Relaxed structures: I4/m Nb5Se4(100) on F-43m BeTe(110)

2 cells of Nb5Se4(100) on 3 of BeTe(110), with [001] along [1-1-2]; the film is strained by +0.4% and −1.3% in the plane and +0.4% along its normal. The learned potential PET-MAD placed the film on the substrate, for up to three pairs of terminations. DFT then relaxed up to 6 Å on each side of the interface, with the rest of the substrate held and the rest of the film rigid, and the same atoms of each slab alone.

The interface (30 Be, 30 Nb, 24 Se and 30 Te atoms), relaxed in r2SCAN+rVV10:
114
Lattice="3.9915 5.6448 0 -7.983 5.6448 0 0 0 50.4" pbc="T T F"
Te 0.005 1.301 6.983
Te -3.986 6.946 6.983
Te 0.005 6.946 6.983
Be -1.99 2.413 7.624
Be -5.982 8.058 7.624
Be -1.99 8.058 7.624
Be 0.002 0.013 9.065
Te -5.985 4.237 9.147
Te -1.993 4.237 9.147
Te 1.998 4.237 9.147
Be -3.989 5.658 9.065
Be 0.002 5.658 9.065
Te 0.002 1.399 11.112
Be -1.994 2.812 11.138
Te -3.989 7.044 11.112
Te 0.002 7.044 11.112
Be -5.985 8.457 11.138
Be -1.994 8.457 11.138
Be 0 0 13.108
Te -5.987 4.234 13.108
Te -1.996 4.234 13.108
Te 1.996 4.234 13.108
Be -3.991 5.645 13.108
Be 0 5.645 13.108
Te 0 1.411 15.104
Be -1.996 2.822 15.104
Be 1.996 2.822 15.104
Te -3.991 7.056 15.104
Te 0 7.056 15.104
Be -1.996 8.467 15.104
Be 0 0 17.1
Te -5.987 4.234 17.1
Te -1.996 4.234 17.1
Te 1.996 4.234 17.1
Be -3.991 5.645 17.1
Be 0 5.645 17.1
Te 0 1.411 19.096
Be -1.996 2.822 19.096
Be 1.996 2.822 19.096
Te -3.991 7.056 19.096
Te 0 7.056 19.096
Be -1.996 8.467 19.096
Te -5.989 4.236 21.015
Be 0.001 0.011 21.083
Te -2.006 4.232 21.115
Te 2.008 4.218 21.135
Be -4.002 5.647 21.088
Be 0.015 5.624 21.074
Be -1.991 8.383 22.905
Te -0.019 1.479 23.092
Te -3.989 7.043 23.09
Te 0.025 7.026 23.078
Be -2.021 2.89 23.185
Be -5.951 8.474 23.193
Be -4.001 10.928 24.567
Be -0.044 5.278 24.708
Te -1.958 9.811 24.759
Be -4.017 5.573 25.042
Te -2.032 4.154 25.3
Te 2.008 4.187 25.352
Se -4.532 6.498 27.117
Se -2.694 9.42 27.684
Nb -5.189 8.812 28.406
Nb -6.896 6.337 28.489
Nb -4.784 4.78 29.161
Nb -3.009 7.295 29.167
Se 2.578 5.709 29.436
Se 0.446 2.988 29.654
Nb -3.286 9.841 30.337
Nb -5.347 7.072 30.489
Se -1.035 8.245 30.792
Se -3.063 5.451 30.99
Nb 2.147 4.007 31.548
Nb 0.046 1.028 31.561
Nb -5.371 4.854 32.311
Nb -3.265 7.831 32.309
Se -1.881 2.474 32.495
Se 0.138 5.326 32.494
Se -5.818 7.398 33.159
Se -3.833 10.227 33.203
Nb -2.33 4.937 33.416
Nb -0.387 7.789 33.377
Nb 0.19 3.147 34.082
Nb 2.186 5.969 34.082
Se -4.626 4.441 34.773
Se -2.63 7.264 34.773
Nb -2.368 2.841 35.343
Nb -0.372 5.664 35.343
Se -0.116 1.241 35.914
Se 1.879 4.064 35.914
Nb -2.933 5.361 36.603
Nb -0.938 8.183 36.603
Nb -0.355 3.531 37.304
Nb 1.641 6.354 37.304
Se -4.955 6.782 37.444
Se -2.959 9.604 37.444
Se -2.817 3.157 38.142
Se -0.821 5.98 38.142
Nb 0.531 0.788 38.365
Nb 2.527 3.611 38.365
Nb -4.809 4.563 38.992
Nb -2.813 7.386 38.992
Se 0.385 3.004 39.862
Se 2.381 5.826 39.862
Nb -5.37 7.082 40.147
Nb -3.374 9.905 40.147
Se -3.258 5.582 40.944
Se -1.263 8.405 40.944
Nb 0.278 0.965 41.663
Nb 2.273 3.788 41.663
Nb -5.683 5.179 42.17
Nb -3.687 8.002 42.17
Se -5.975 7.503 43.541
Se -3.98 10.325 43.541

The strained slab of I4/m Nb5Se4(100) alone (30 Nb and 24 Se atoms), relaxed in r2SCAN+rVV10:
54
Lattice="3.9915 5.6448 0 -7.983 5.6448 0 0 0 30.24" pbc="T T F"
Se -4.684 6.589 6.949
Se -2.689 9.413 6.95
Nb -6.976 6.103 8.297
Nb -4.989 8.912 8.296
Nb -4.966 4.669 8.83
Nb -2.968 7.496 8.83
Se 0.542 2.894 9.443
Se 2.543 5.713 9.428
Nb -5.289 7.018 10.275
Nb -3.294 9.841 10.277
Se -3.034 5.423 10.61
Se -1.037 8.245 10.609
Nb 0.117 1.067 11.409
Nb 2.123 3.904 11.409
Nb -5.224 4.853 12.083
Nb -3.226 7.678 12.083
Se -1.85 2.467 12.302
Se 0.147 5.291 12.302
Se -5.757 7.348 12.982
Se -3.758 10.168 12.99
Nb -2.332 4.928 13.171
Nb -0.339 7.753 13.171
Nb 0.232 3.112 13.872
Nb 2.227 5.934 13.872
Se -4.584 4.407 14.562
Se -2.588 7.229 14.562
Nb -2.326 2.807 15.132
Nb -0.33 5.629 15.132
Se -0.074 1.207 15.704
Se 1.921 4.029 15.704
Nb -2.891 5.326 16.392
Nb -0.896 8.149 16.392
Nb -0.313 3.496 17.094
Nb 1.683 6.319 17.094
Se -4.913 6.747 17.234
Se -2.918 9.569 17.234
Se -2.775 3.123 17.932
Se -0.78 5.945 17.932
Nb -7.41 6.398 18.155
Nb -5.414 9.221 18.155
Nb -4.767 4.529 18.782
Nb -2.771 7.351 18.782
Se 0.427 2.969 19.651
Se 2.423 5.792 19.651
Nb -5.328 7.048 19.937
Nb -3.333 9.87 19.937
Se -3.216 5.548 20.734
Se -1.221 8.37 20.734
Nb 0.32 0.93 21.452
Nb 2.315 3.753 21.452
Nb -5.641 5.144 21.96
Nb -3.645 7.967 21.96
Se -5.933 7.468 23.331
Se -3.938 10.291 23.331
